Relaxed structures from a DFT study of a Si vacancy near the interface of Si4O5N2 on Si(001)

They can include metastable forms and reference structures, such as a clean host or a free molecule. Learned potentials proposed many of the starting structures, and made any amorphous part.

A periodic cell (H6N22O54Si153, charge -2), relaxed in r2SCAN:
235
Lattice="11.5491 0 0 0 11.5491 0 -0.5436 -0.5228 28.8671" pbc="T T T"
Si 9.136 3.414 0.218
O 10.934 7.338 0.18
O 0.401 0.14 0.257
Si 10.307 0.29 0.347
O 3.284 11.446 0.314
O 9.707 1.852 0.393
O 5.109 6.037 0.625
Si 4.921 11.326 0.646
Si 2.162 3.576 0.73
Si 4.561 7.558 0.687
Si 5.195 3.259 0.876
Si 2.26 7.63 1.041
Si 1.823 -0.02 1.121
Si 9.494 7.463 1.058
O 5.562 8.114 1.843
Si 9.539 9.791 1.933
Si 9.359 5.276 2.048
Si 5.459 5.233 2.059
Si 1.792 5.558 2.054
Si 5.508 1.467 2.236
Si 1.763 9.526 2.312
Si 5.517 9.714 2.283
Si 1.754 1.905 2.369
Si 7.695 1.828 3.214
Si 11.137 1.789 3.338
Si 11.339 5.479 3.375
Si 7.431 5.562 3.372
Si 7.61 9.743 3.382
Si 3.641 5.573 3.532
Si 11.307 9.525 3.498
Si 3.669 1.754 3.637
Si 3.639 9.62 3.7
Si 7.51 7.628 4.623
Si 11.306 7.49 4.716
Si 11.378 -0.053 4.805
Si 7.558 0.054 4.783
Si 7.433 3.637 4.756
Si 11.342 3.609 4.808
Si 3.672 7.556 4.844
Si 3.676 3.699 4.946
Si 3.625 -0.074 5.06
Si 9.387 3.712 6.136
Si 1.69 7.538 6.134
Si 5.639 7.579 6.131
Si 9.391 7.55 6.096
Si 5.659 -0.106 6.207
Si 9.455 -0.089 6.166
Si 1.69 3.692 6.216
Si 5.617 3.723 6.247
Si 1.657 11.424 6.275
Si 9.401 5.641 7.507
Si 1.697 9.46 7.526
Si 5.608 9.493 7.527
Si 9.426 9.496 7.481
Si 1.707 1.792 7.606
Si 5.603 1.785 7.586
Si 9.435 1.806 7.551
Si 1.717 5.641 7.551
Si 5.612 5.674 7.55
Si 3.661 1.766 8.915
Si 7.521 1.771 8.931
Si 11.343 1.79 8.946
Si 3.665 5.666 8.91
Si 7.516 5.655 8.926
Si 11.331 5.651 8.906
Si 3.639 9.481 8.859
Si 7.526 9.494 8.892
Si 11.338 9.49 8.886
Si 3.667 3.696 10.247
Si -0.189 -0.154 10.297
Si 3.646 -0.168 10.264
Si 7.511 -0.153 10.305
Si -0.191 3.711 10.278
Si 7.505 3.699 10.256
Si -0.189 7.597 10.264
Si 3.643 7.606 10.266
Si 7.519 7.595 10.273
Si 5.552 -0.157 11.649
Si 1.756 3.671 11.625
Si 5.585 3.699 11.616
Si 9.421 3.657 11.603
Si 9.45 7.614 11.624
Si 5.574 7.665 11.609
Si 1.752 -0.168 11.674
Si 9.443 -0.151 11.672
Si 1.729 7.572 11.656
Si 9.469 5.62 12.839
Si 5.532 5.702 12.848
Si 1.736 1.761 13.047
Si 5.554 1.766 13.002
Si 9.431 1.768 13.043
Si 1.745 5.595 12.96
Si 1.791 9.471 13.08
Si 5.607 9.529 13.107
Si 9.439 9.501 13.072
Si 7.509 5.776 14.048
Si -0.224 5.443 14.247
Si 3.688 5.676 14.308
Si -0.195 1.712 14.432
Si 7.471 1.729 14.375
Si 3.667 1.816 14.427
Si -0.163 9.425 14.401
Si 3.706 9.461 14.526
Si 7.548 9.625 14.515
Si 7.327 3.859 15.293
Si -0.131 7.366 15.53
Si 7.526 7.55 15.599
Si 3.611 3.807 15.746
Si -0.194 -0.231 15.813
Si 3.733 -0.096 15.812
Si -0.268 3.613 15.832
Si 3.733 7.474 15.877
Si 7.619 -0.014 16.056
Si 9.067 3.857 16.753
Si 5.622 4.44 16.809
Si 9.485 7.082 16.783
Si 1.683 6.871 16.923
Si 1.745 0.177 17.021
Si 5.779 6.794 16.958
H 1.726 1.675 17.05
Si 1.702 4.364 17.063
Si 5.579 -0.045 17.309
N 9.288 5.426 17.424
Si 9.676 -0.043 17.486
O 8.309 2.759 17.794
O 1.366 7.825 18.235
O 5.361 10.104 18.21
N 5.654 1.333 18.442
O 6.042 3.943 18.361
N 9.775 7.629 18.427
O 6.287 6.964 18.521
O 9.468 10.23 18.476
O 10.239 1.106 18.555
Si 6.906 2.59 18.617
O 1.985 3.703 18.555
Si 9.705 6 18.957
Si 1.847 -0.064 19.354
Si 9.388 8.93 19.434
O 11.136 5.435 19.472
N 3.562 -0.115 19.624
O 3.415 8.654 19.564
Si 4.427 9.928 19.552
Si 1.805 8.36 19.688
Si 4.546 1.307 19.804
Si 7.142 7.048 19.899
N 1.051 1.477 19.957
Si 1.929 3.028 20.032
N 7.801 8.652 20.03
N 1.184 9.978 20.04
Si 10.874 1.311 20.053
O 7.412 2.299 20.12
N 8.492 5.913 20.138
N 3.49 2.514 20.578
O 1.356 7.091 20.688
O 7.561 -0.322 20.834
Si 0.446 5.686 20.833
O 10.376 9.019 20.774
O 5.409 9.692 20.814
O 10.62 -0.015 20.936
O 10.155 2.493 20.908
H 6.146 6.819 20.947
O 1.332 4.281 20.978
Si 7.011 9.724 21.088
Si -0.086 10.18 21.188
Si 7.057 1.17 21.253
N 5.375 1.148 21.357
Si 9.017 5.635 21.749
N 10.755 5.836 22.049
H 2.906 0.516 22.096
Si 3.886 1.605 22.088
O 8.617 4.143 22.229
Si 9.265 2.668 22.28
O 8.015 1.638 22.468
O 8.097 6.687 22.564
O 7.287 9.242 22.62
O 0.598 10.339 22.656
Si 7.217 7.789 23.345
O 5.636 7.376 23.403
O 10.201 2.473 23.571
O 3.957 2.05 23.652
Si 10.974 6.118 23.747
H 1.169 4.58 23.82
O 10.848 7.708 24.064
Si 1.049 10.869 24.156
N 0.865 5.395 24.337
O 2.547 -0.068 24.384
H 7.091 4.355 24.418
O 3.236 8.035 24.367
O 9.636 5.526 24.472
O 0.078 0.538 24.555
Si 4.719 7.474 24.742
Si 3.612 1.044 24.938
Si 10.544 1.665 24.933
N 7.831 7.74 24.936
N 0.902 9.469 25.116
N 7.135 4.939 25.241
Si 10.919 8.749 25.316
O 9.793 9.905 25.285
O 4.951 0.275 25.409
Si 8.394 6.09 25.361
O 4.64 6.004 25.458
O 9.25 0.921 25.565
Si 2.201 8.468 25.565
N 5.373 8.62 25.837
O -0.388 2.736 25.961
Si 1.344 5.501 26.007
Si 7.053 8.833 26.047
N 7.283 10.549 25.99
O 3.079 1.962 26.151
O 1.788 7.042 26.215
Si 8.928 10.989 26.162
Si 5.771 5.117 26.267
O 2.493 4.447 26.453
Si 5.946 -0.092 26.666
O 10.892 7.941 26.709
O 2.953 9.351 26.675
N 5.163 3.649 26.903
N -0.035 5.244 27.015
N 8.883 6.219 26.968
Si 3.453 3.276 27.083
Si 4.453 9.1 27.206
O 6.517 1.265 27.324
Si -0.488 3.603 27.336
Si 10.473 6.547 27.449
O 6.347 5.996 27.515
O 7.425 8.402 27.568
O 9.343 10.855 27.705
O 9.566 3.535 27.923
N 5.087 10.549 27.885
Si 7.654 6.837 28.008
Si 6.247 2.721 28.062
O 4.381 7.862 28.218
O 0.524 2.919 28.383
H 1.238 7.275 28.524
N 3.163 2.953 28.764

A periodic cell (H6N22O54Si153, charge -2), relaxed in r2SCAN:
235
Lattice="11.5491 0 0 0 11.5491 0 -0.5436 -0.5228 28.8671" pbc="T T T"
O 0.516 0.189 0.127
O 10.898 7.349 0.181
O 3.35 11.445 0.314
Si 10.451 0.602 0.352
O 5.137 6.042 0.629
Si 4.98 11.313 0.648
Si 2.217 3.577 0.724
Si 4.571 7.555 0.701
Si 5.278 3.285 0.829
Si 2.273 7.636 1.046
Si 1.874 -0.005 1.071
Si 9.482 7.595 1.075
O 9.772 4.295 1.212
O 5.572 8.107 1.859
Si 9.528 9.86 1.929
Si 5.52 5.238 2.052
Si 1.84 5.567 2.066
Si 5.595 1.488 2.192
Si 1.818 1.902 2.35
Si 9.511 5.561 2.257
Si 1.767 9.549 2.29
Si 5.546 9.707 2.3
Si 7.778 1.775 3.222
Si 11.155 1.777 3.219
Si 7.467 5.573 3.406
Si 7.634 9.723 3.407
Si 3.699 5.573 3.533
Si 11.473 5.586 3.506
Si 11.309 9.535 3.479
Si 3.746 1.761 3.61
Si 3.646 9.626 3.687
Si 7.476 3.612 4.74
Si 7.532 7.631 4.66
Si 7.563 0.033 4.806
Si 11.375 -0.033 4.761
Si 11.355 3.595 4.76
Si 3.706 7.565 4.843
Si 11.377 7.568 4.799
Si 3.714 3.694 4.937
Si 3.655 -0.063 5.042
Si 9.421 3.707 6.128
Si 9.423 7.563 6.121
Si 1.67 -0.094 6.237
Si 5.669 -0.113 6.221
Si 9.475 -0.085 6.163
Si 1.71 3.672 6.186
Si 5.654 3.712 6.237
Si 1.751 7.571 6.177
Si 5.659 7.582 6.151
Si 1.736 5.631 7.534
Si 9.432 5.638 7.507
Si 5.636 5.663 7.548
Si 1.731 9.504 7.531
Si 5.627 9.495 7.544
Si 9.452 9.51 7.494
Si 1.731 1.796 7.601
Si 5.625 1.784 7.589
Si 9.461 1.808 7.551
Si 3.683 1.769 8.916
Si 7.545 1.773 8.93
Si 11.368 1.792 8.945
Si 11.358 5.648 8.904
Si 3.683 5.652 8.9
Si 7.542 5.653 8.923
Si 3.662 9.501 8.871
Si 7.549 9.503 8.901
Si 11.368 9.501 8.889
Si 3.669 -0.156 10.277
Si -0.166 -0.148 10.302
Si 7.531 -0.145 10.311
Si -0.169 3.711 10.279
Si 3.685 3.695 10.251
Si 7.526 3.701 10.257
Si -0.165 7.6 10.259
Si 3.655 7.604 10.253
Si 7.541 7.595 10.27
Si 1.774 3.672 11.629
Si 5.603 3.701 11.617
Si 9.441 3.659 11.604
Si 9.471 7.617 11.62
Si 5.588 7.664 11.599
Si 1.771 -0.163 11.681
Si 5.573 -0.149 11.657
Si 9.464 -0.145 11.675
Si 1.748 7.57 11.655
Si 9.487 5.624 12.838
Si 5.545 5.704 12.846
Si 5.569 1.771 13.009
Si 9.448 1.772 13.047
Si 1.759 5.596 12.962
Si 1.751 1.765 13.053
Si 1.807 9.472 13.079
Si 5.62 9.529 13.103
Si 9.456 9.503 13.07
Si 7.523 5.779 14.042
Si -0.21 5.444 14.25
Si 3.701 5.679 14.309
Si -0.18 1.715 14.437
Si 7.486 1.733 14.378
Si 3.68 1.819 14.433
Si -0.148 9.426 14.4
Si 3.719 9.463 14.525
Si 7.561 9.627 14.511
Si 7.338 3.864 15.291
Si -0.121 7.368 15.533
Si 7.535 7.553 15.594
Si 3.62 3.811 15.749
Si -0.183 -0.232 15.813
Si 3.741 -0.096 15.816
Si -0.258 3.616 15.837
Si 3.739 7.478 15.876
Si 7.623 -0.012 16.055
Si 9.075 3.86 16.754
Si 5.631 4.446 16.806
Si 9.491 7.085 16.78
Si 1.69 6.877 16.93
Si 1.752 0.175 17.027
Si 5.786 6.799 16.951
H 1.736 1.674 17.055
Si 1.711 4.369 17.07
Si 5.583 -0.043 17.315
N 9.293 5.429 17.422
Si 9.681 -0.042 17.48
O 8.312 2.761 17.793
O 1.374 7.831 18.242
O 5.366 10.108 18.219
N 5.655 1.339 18.443
O 6.048 3.95 18.358
N 9.772 7.634 18.424
O 10.245 1.107 18.546
O 6.287 6.973 18.514
O 9.464 10.235 18.471
Si 6.909 2.594 18.616
O 1.993 3.707 18.56
Si 9.702 6.007 18.957
Si 1.848 -0.062 19.361
Si 9.381 8.934 19.429
O 11.132 5.444 19.475
N 3.564 -0.11 19.625
O 3.417 8.66 19.574
Si 4.431 9.933 19.56
Si 1.807 8.364 19.697
Si 4.547 1.314 19.807
Si 7.137 7.054 19.895
Si 10.874 1.314 20.046
N 1.051 1.48 19.956
Si 1.928 3.032 20.038
N 7.796 8.658 20.028
O 7.413 2.303 20.119
N 8.485 5.92 20.132
N 1.185 9.982 20.052
N 3.487 2.514 20.587
O 1.353 7.095 20.695
O 7.563 -0.317 20.834
Si 0.439 5.692 20.84
O 10.369 9.021 20.767
O 5.411 9.698 20.824
O 10.619 -0.01 20.931
O 10.152 2.5 20.891
H 6.136 6.824 20.938
O 1.323 4.285 20.98
Si 7.014 9.729 21.094
Si -0.097 10.18 21.189
Si 7.06 1.175 21.253
N 5.377 1.154 21.359
Si 9.006 5.643 21.744
N 10.741 5.848 22.049
H 2.913 0.496 22.088
Si 3.883 1.594 22.091
O 8.611 4.148 22.218
Si 9.269 2.677 22.268
O 8.023 1.644 22.465
O 8.081 6.692 22.556
O 7.303 9.251 22.625
O 0.558 10.319 22.67
O 5.628 7.412 23.394
Si 7.217 7.797 23.351
O 10.222 2.489 23.548
O 3.939 2.026 23.658
Si 10.942 6.132 23.75
H 1.069 4.541 23.854
O 10.809 7.723 24.067
Si 1.006 10.851 24.169
N 0.817 5.389 24.347
O 2.504 -0.088 24.367
H 7.054 4.379 24.353
O 3.208 8.057 24.366
O 9.609 5.526 24.47
O 0.04 0.524 24.569
Si 4.695 7.498 24.722
Si 3.578 1.007 24.929
Si 10.506 1.663 24.916
N 7.833 7.732 24.944
N 0.869 9.457 25.141
N 7.085 4.957 25.181
Si 10.884 8.741 25.343
O 4.901 0.195 25.378
O 4.586 6.019 25.41
Si 8.365 6.069 25.365
O 9.781 9.915 25.381
O 9.176 0.93 25.475
Si 2.169 8.449 25.576
N 5.368 8.611 25.839
O -0.465 2.714 25.986
Si 1.283 5.475 26.02
N 7.279 10.53 26.016
Si 7.054 8.815 26.06
O 3.049 1.917 26.151
Si 5.72 5.133 26.201
O 1.743 7.019 26.21
Si 8.905 11.039 26.195
O 2.441 4.421 26.428
Si 5.906 -0.141 26.635
O 10.836 7.89 26.705
O 2.934 9.313 26.693
N 5.099 3.648 26.781
Si 3.409 3.26 27.045
N 8.844 6.125 26.991
N -0.079 5.2 27.054
Si 4.441 9.074 27.209
O 6.411 1.246 27.255
Si 10.998 3.536 27.409
O 6.293 5.999 27.458
Si 10.431 6.504 27.463
O 7.44 8.359 27.568
O 9.322 -0.422 27.743
Si 6.16 2.733 27.87
N 5.092 10.512 27.88
Si 7.613 6.783 28.016
O 7.686 3.257 28.062
O 4.391 7.846 28.229
O 0.62 2.903 28.346
H 1.241 7.244 28.529
Si 9.142 2.826 28.747
N 3.216 2.969 28.75

A periodic cell (H6N22O54Si153, charge +2), relaxed in HSE06:
235
Lattice="11.5491 0 0 0 11.5491 0 -0.5436 -0.5228 28.8671" pbc="T T T"
O 0.586 11.171 0.139
O 10.88 7.52 0.152
Si 10.558 10.972 0.248
O 3.413 11.349 0.369
O 5.139 6.062 0.567
Si 2.172 3.555 0.678
Si 4.582 7.578 0.659
Si 5.053 11.287 0.65
Si 5.184 3.298 0.797
Si 2.291 7.585 1.044
Si 9.463 7.656 1.067
Si 1.96 11.316 1.128
O 5.596 8.092 1.827
Si 5.453 5.251 2.002
Si 1.835 5.515 2.034
Si 9.406 5.57 1.983
Si 5.553 1.502 2.147
Si 9.603 9.716 2.116
Si 1.727 1.796 2.216
Si 5.571 9.675 2.297
Si 1.882 9.417 2.413
Si 11.392 5.514 3.324
Si 7.433 5.59 3.291
Si 7.58 1.767 3.458
Si 11.223 1.759 3.459
Si 3.672 5.564 3.516
Si 7.599 9.709 3.458
Si 3.666 1.72 3.612
Si 11.428 9.476 3.581
Si 3.744 9.561 3.771
Si 7.553 7.578 4.66
Si 7.512 3.724 4.765
Si 11.336 3.67 4.804
Si 11.35 7.443 4.77
Si 7.584 -0.046 4.92
Si 3.69 3.677 4.903
Si 3.724 7.502 4.886
Si 11.378 11.437 4.873
Si 3.655 -0.091 5.057
Si 9.429 7.515 6.131
Si 1.723 3.676 6.207
Si 5.629 3.688 6.223
Si 9.425 3.713 6.186
Si 1.737 7.509 6.166
Si 5.678 7.536 6.168
Si 1.702 11.427 6.3
Si 5.639 11.424 6.277
Si 9.489 11.42 6.265
Si 1.714 9.442 7.539
Si 9.452 9.444 7.537
Si 1.726 1.792 7.619
Si 5.638 1.784 7.611
Si 9.463 1.798 7.595
Si 1.74 5.613 7.569
Si 5.653 5.628 7.566
Si 9.435 5.629 7.56
Si 5.629 9.451 7.561
Si 3.683 1.76 8.93
Si 3.695 5.626 8.917
Si 11.367 5.624 8.941
Si 3.653 9.461 8.875
Si 7.542 9.466 8.927
Si 11.369 9.464 8.919
Si 7.545 1.754 8.963
Si 11.374 1.776 8.976
Si 7.541 5.618 8.959
Si -0.168 -0.175 10.319
Si 3.663 -0.184 10.274
Si 7.53 -0.176 10.327
Si -0.165 3.689 10.311
Si 3.69 3.675 10.272
Si 7.53 3.674 10.292
Si -0.163 7.572 10.291
Si 3.659 7.576 10.271
Si 7.533 7.563 10.297
Si 9.445 3.632 11.631
Si 5.604 3.672 11.638
Si 5.584 7.64 11.621
Si 9.467 7.591 11.64
Si 1.772 -0.188 11.69
Si 5.567 -0.179 11.662
Si 9.461 -0.172 11.69
Si 1.779 3.647 11.651
Si 1.752 7.542 11.674
Si 9.486 5.6 12.854
Si 5.539 5.675 12.857
Si 5.566 1.739 13.018
Si 1.76 5.571 12.98
Si 1.755 1.737 13.067
Si 9.447 1.743 13.063
Si 1.808 9.447 13.089
Si 5.617 9.505 13.117
Si 9.451 9.477 13.085
Si 7.517 5.754 14.049
Si -0.211 5.422 14.262
Si 3.701 5.647 14.318
Si -0.18 1.69 14.445
Si 7.481 1.701 14.387
Si 3.683 1.787 14.445
Si -0.149 9.4 14.408
Si 3.717 9.435 14.535
Si 7.556 9.602 14.522
Si 7.329 3.837 15.291
Si -0.124 7.345 15.544
Si 7.526 7.521 15.596
Si -0.183 -0.255 15.814
Si 3.741 -0.127 15.826
Si -0.266 3.595 15.838
Si 3.617 3.782 15.753
Si 3.741 7.444 15.874
Si 7.614 -0.039 16.064
Si 9.063 3.832 16.759
Si 5.626 4.419 16.808
Si 9.479 7.05 16.782
Si 1.696 6.844 16.928
Si 1.751 0.172 17.021
H 1.734 1.672 17.014
Si 5.779 6.771 16.959
Si 1.704 4.346 17.061
Si 5.575 -0.076 17.337
N 9.281 5.399 17.43
Si 9.674 -0.069 17.476
O 8.297 2.727 17.782
O 1.407 7.781 18.25
O 5.36 10.089 18.252
N 5.646 1.315 18.443
O 6.04 3.917 18.35
N 9.741 7.608 18.421
O 10.239 1.074 18.541
O 6.27 6.958 18.522
O 9.446 10.206 18.458
Si 6.899 2.565 18.613
O 1.964 3.7 18.555
Si 9.677 5.989 18.962
Si 1.847 -0.074 19.354
Si 9.369 8.916 19.423
O 11.096 5.426 19.499
N 3.557 -0.129 19.64
O 3.419 8.639 19.619
Si 4.427 9.915 19.595
Si 1.812 8.337 19.701
Si 4.534 1.297 19.798
N 1.042 1.465 19.948
Si 7.118 7.052 19.896
Si 10.869 1.289 20.036
Si 1.911 3.02 20.027
N 7.792 8.644 20.046
N 1.183 9.961 20.029
O 7.404 2.274 20.117
N 8.462 5.914 20.148
N 3.473 2.505 20.569
O 1.328 7.081 20.709
Si 0.429 5.675 20.836
O 10.366 9.005 20.753
O 7.551 -0.337 20.88
O 10.627 -0.029 20.934
O 10.132 2.463 20.89
O 5.41 9.678 20.863
O 1.312 4.273 20.983
H 6.141 6.827 20.968
Si 7.013 9.709 21.114
Si -0.094 10.157 21.155
Si 7.033 1.158 21.253
N 5.354 1.147 21.357
Si 8.992 5.607 21.733
H 2.882 0.513 22.098
Si 3.86 1.603 22.065
N 10.72 5.819 22.066
Si 9.236 2.644 22.244
O 8.609 4.127 22.242
O 7.983 1.635 22.475
O 0.573 10.29 22.648
O 8.108 6.615 22.654
O 7.34 9.212 22.651
O 5.656 7.417 23.431
Si 7.249 7.765 23.361
O 10.171 2.462 23.545
O 3.92 2.046 23.642
H 1.301 4.854 23.744
Si 10.916 6.166 23.732
O 10.74 7.769 23.983
Si 1.025 10.854 24.111
N 0.829 5.517 24.343
O 2.521 -0.101 24.378
O 3.216 8.126 24.383
O 0.057 0.516 24.523
H 7.044 4.337 24.455
O 9.67 5.57 24.646
Si 4.699 7.564 24.717
Si 3.558 1.046 24.899
Si 10.579 1.685 24.878
N 7.839 7.71 25.009
N 0.844 9.476 25.133
Si 10.855 8.766 25.242
N 7.064 4.944 25.263
O 9.764 9.951 25.333
O 4.9 0.3 25.431
Si 8.339 6.048 25.416
O 4.551 6.093 25.418
Si 2.177 8.535 25.577
O 9.318 0.995 25.653
O -0.275 2.78 25.844
N 5.39 8.676 25.847
Si 1.316 5.604 25.982
Si 7.069 8.894 26.024
N 7.3 10.62 26.01
O 2.99 1.96 26.114
Si 5.658 5.207 26.208
Si 8.936 11.068 26.163
O 1.756 7.13 26.279
O 2.389 4.486 26.428
Si 5.942 -0.02 26.637
O 10.662 7.889 26.603
O 2.95 9.426 26.672
N 4.988 3.733 26.767
Si 3.324 3.291 27.002
N -0.037 5.29 27.032
Si -0.342 3.595 27.221
N 8.789 5.95 27.212
Si 4.45 9.175 27.186
O 6.495 1.38 27.251
O 6.243 6.178 27.415
Si 10.455 6.552 27.463
O 7.554 8.476 27.535
Si 6 2.816 27.84
O 9.333 10.95 27.777
O 9.747 3.413 27.871
N 5.149 10.591 27.884
Si 7.511 6.95 28.056
O 7.273 3.736 28.184
O 0.621 2.888 28.279
O 4.375 7.979 28.256
Si 8.668 4.417 28.461
H 1.205 7.315 28.565
N 3.15 2.957 28.72

A periodic cell (H6N22O54Si153, charge +1, net moment 1 μB), relaxed in HSE06:
235
Lattice="11.5491 0 0 0 11.5491 0 -0.5436 -0.5228 28.8671" pbc="T T T"
Si 9.67 3.569 0.097
O 10.913 7.385 0.125
O 0.431 0.096 0.254
Si 10.358 0.34 0.273
O 3.308 11.403 0.316
O 9.962 1.952 0.549
O 5.141 6.042 0.632
Si 4.944 11.248 0.591
Si 2.23 3.655 0.682
Si 4.58 7.554 0.688
Si 5.252 3.332 0.797
Si 9.486 7.503 0.988
Si 2.281 7.627 1.025
Si 1.849 11.45 1.092
O 5.558 8.096 1.873
Si 9.551 9.814 1.891
Si 9.496 5.341 2.007
Si 5.48 1.482 2.097
Si 5.515 5.252 2.056
Si 1.865 5.577 2.071
Si 1.918 1.893 2.249
Si 1.796 9.498 2.326
Si 5.533 9.695 2.282
Si 7.521 5.576 3.311
Si 11.414 5.566 3.369
Si 7.638 9.71 3.357
Si 7.346 1.767 3.518
Si 3.709 5.598 3.538
Si 11.317 9.503 3.452
Si 3.757 1.76 3.695
Si 3.668 9.61 3.707
Si 0.21 1.849 3.786
Si 7.56 7.613 4.62
Si 7.482 3.742 4.797
Si 11.347 7.523 4.752
Si 11.379 3.805 4.924
Si 3.716 7.563 4.866
Si 11.374 11.381 4.873
Si 7.561 11.455 4.888
Si 3.725 3.734 4.951
Si 3.662 11.455 5.07
Si 5.686 7.577 6.136
Si 9.422 7.558 6.111
Si 9.467 -0.087 6.245
Si 9.406 3.723 6.209
Si 1.734 7.559 6.151
Si 1.715 -0.103 6.314
Si 1.783 3.716 6.282
Si 5.643 3.731 6.281
Si 5.65 11.418 6.285
Si 9.427 5.672 7.549
Si 9.454 9.48 7.524
Si 1.733 1.807 7.644
Si 5.637 1.791 7.613
Si 9.463 1.815 7.607
Si 1.75 5.683 7.591
Si 5.649 5.691 7.576
Si 1.722 9.462 7.556
Si 5.635 9.461 7.571
Si 3.694 1.776 8.943
Si 3.702 5.675 8.934
Si 11.359 5.661 8.936
Si 3.665 9.489 8.886
Si 7.553 9.499 8.928
Si 11.367 9.498 8.917
Si 7.541 1.778 8.969
Si 11.374 1.8 8.986
Si 7.542 5.665 8.961
Si 3.673 -0.16 10.287
Si -0.163 -0.149 10.325
Si 7.535 -0.147 10.334
Si -0.165 3.724 10.306
Si 3.693 3.708 10.268
Si 7.53 3.711 10.283
Si -0.164 7.607 10.291
Si 3.662 7.615 10.292
Si 7.544 7.602 10.305
Si 1.781 3.682 11.644
Si 5.607 3.706 11.635
Si 9.445 3.666 11.624
Si 9.474 7.626 11.647
Si 5.594 7.679 11.628
Si 1.778 -0.159 11.694
Si 5.574 -0.149 11.671
Si 9.467 -0.14 11.694
Si 1.749 7.578 11.68
Si 9.493 5.631 12.852
Si 5.545 5.71 12.855
Si 5.571 1.775 13.018
Si 1.764 5.603 12.977
Si 1.758 1.773 13.06
Si 9.454 1.779 13.06
Si 1.812 9.48 13.095
Si 5.624 9.54 13.125
Si 9.458 9.512 13.089
Si 7.524 5.789 14.043
Si -0.204 5.451 14.259
Si 3.705 5.685 14.316
Si -0.172 1.724 14.442
Si 7.489 1.736 14.382
Si 3.684 1.825 14.439
Si -0.143 9.435 14.411
Si 3.721 9.47 14.539
Si 7.564 9.64 14.525
Si 7.338 3.871 15.284
Si -0.116 7.376 15.536
Si 7.535 7.556 15.588
Si 3.623 3.819 15.747
Si -0.176 -0.219 15.813
Si 3.74 -0.087 15.821
Si -0.254 3.627 15.838
Si 3.745 7.478 15.878
Si 7.625 0.001 16.061
Si 9.074 3.868 16.749
Si 5.635 4.449 16.801
Si 9.489 7.088 16.773
Si 5.791 6.801 16.95
Si 1.696 6.883 16.931
Si 1.754 0.195 17.028
H 1.735 1.695 17.021
Si 1.715 4.378 17.064
Si 5.58 -0.032 17.32
N 9.298 5.436 17.41
Si 9.685 -0.029 17.478
O 8.305 2.762 17.766
O 1.39 7.839 18.235
O 5.361 10.12 18.21
O 6.051 3.948 18.341
N 5.656 1.349 18.432
N 9.761 7.643 18.407
O 9.463 10.24 18.449
O 10.251 1.121 18.532
O 1.993 3.711 18.544
O 6.295 6.982 18.502
Si 6.912 2.596 18.606
Si 9.704 6.019 18.946
Si 1.855 -0.047 19.365
Si 9.383 8.947 19.416
O 11.135 5.46 19.455
N 3.569 -0.095 19.615
O 3.42 8.674 19.569
Si 4.43 9.946 19.555
Si 1.815 8.375 19.693
Si 4.551 1.326 19.797
N 1.057 1.491 19.945
Si 7.144 7.068 19.883
Si 10.882 1.325 20.033
Si 1.933 3.042 20.024
N 7.802 8.67 20.021
O 7.426 2.297 20.101
N 8.489 5.931 20.12
N 1.197 9.994 20.056
N 3.49 2.524 20.572
O 1.355 7.105 20.684
O 10.377 9.035 20.745
Si 0.448 5.702 20.812
O 5.412 9.71 20.813
O 7.562 -0.314 20.853
O 10.619 -0.003 20.901
O 10.169 2.498 20.9
H 6.146 6.838 20.93
O 1.332 4.299 20.959
Si 7.011 9.734 21.085
Si 7.064 1.184 21.245
Si -0.098 10.196 21.173
N 5.381 1.177 21.346
Si 9.012 5.636 21.722
N 10.748 5.841 22.025
H 2.922 0.509 22.084
Si 3.886 1.612 22.07
O 8.629 4.147 22.214
Si 9.276 2.675 22.264
O 8.024 1.655 22.458
O 8.084 6.665 22.562
O 7.284 9.231 22.614
O 0.523 10.371 22.672
Si 7.199 7.775 23.314
O 5.612 7.383 23.373
O 3.938 2.045 23.643
O 10.212 2.485 23.567
Si 10.948 6.117 23.713
H 1.235 4.666 23.763
O 10.817 7.711 24.018
Si 0.988 10.88 24.163
H 7.052 4.367 24.332
N 0.808 5.372 24.345
O 2.486 -0.063 24.363
O 3.186 8.017 24.359
O 9.631 5.529 24.471
O 0.036 0.542 24.648
Si 4.678 7.466 24.689
Si 3.567 1.029 24.895
Si 10.463 1.66 24.928
N 7.803 7.711 24.922
N 0.861 9.46 25.116
N 7.101 4.923 25.173
Si 8.364 6.063 25.321
Si 10.879 8.734 25.271
O 9.751 9.886 25.296
O 4.886 0.225 25.38
O 9.126 0.899 25.441
O 4.593 5.991 25.392
Si 2.146 8.435 25.552
N 5.342 8.585 25.816
Si 1.275 5.473 26
Si 7.024 8.794 26.022
N 7.241 10.511 25.987
O 3.049 1.937 26.133
O 10.921 2.689 26.087
Si 8.871 10.995 26.096
Si 5.735 5.122 26.172
O 1.719 7.016 26.221
O 2.442 4.437 26.44
Si 5.893 -0.133 26.608
O 10.816 7.898 26.648
O 2.912 9.288 26.682
N 5.119 3.641 26.789
Si 3.419 3.271 27.005
N -0.09 5.199 27.049
N 8.837 6.117 26.961
Si 4.423 9.059 27.166
O 6.425 1.231 27.281
O 6.288 5.982 27.448
Si 10.423 6.522 27.402
Si 10.962 3.571 27.451
O 7.417 8.359 27.541
O 9.311 11.023 27.659
Si 6.162 2.72 27.873
N 5.066 10.506 27.852
Si 7.604 6.786 27.955
O 7.667 3.238 28.238
O 4.395 7.878 28.249
O 0.581 2.916 28.382
H 1.229 7.261 28.522
N 3.208 2.992 28.725
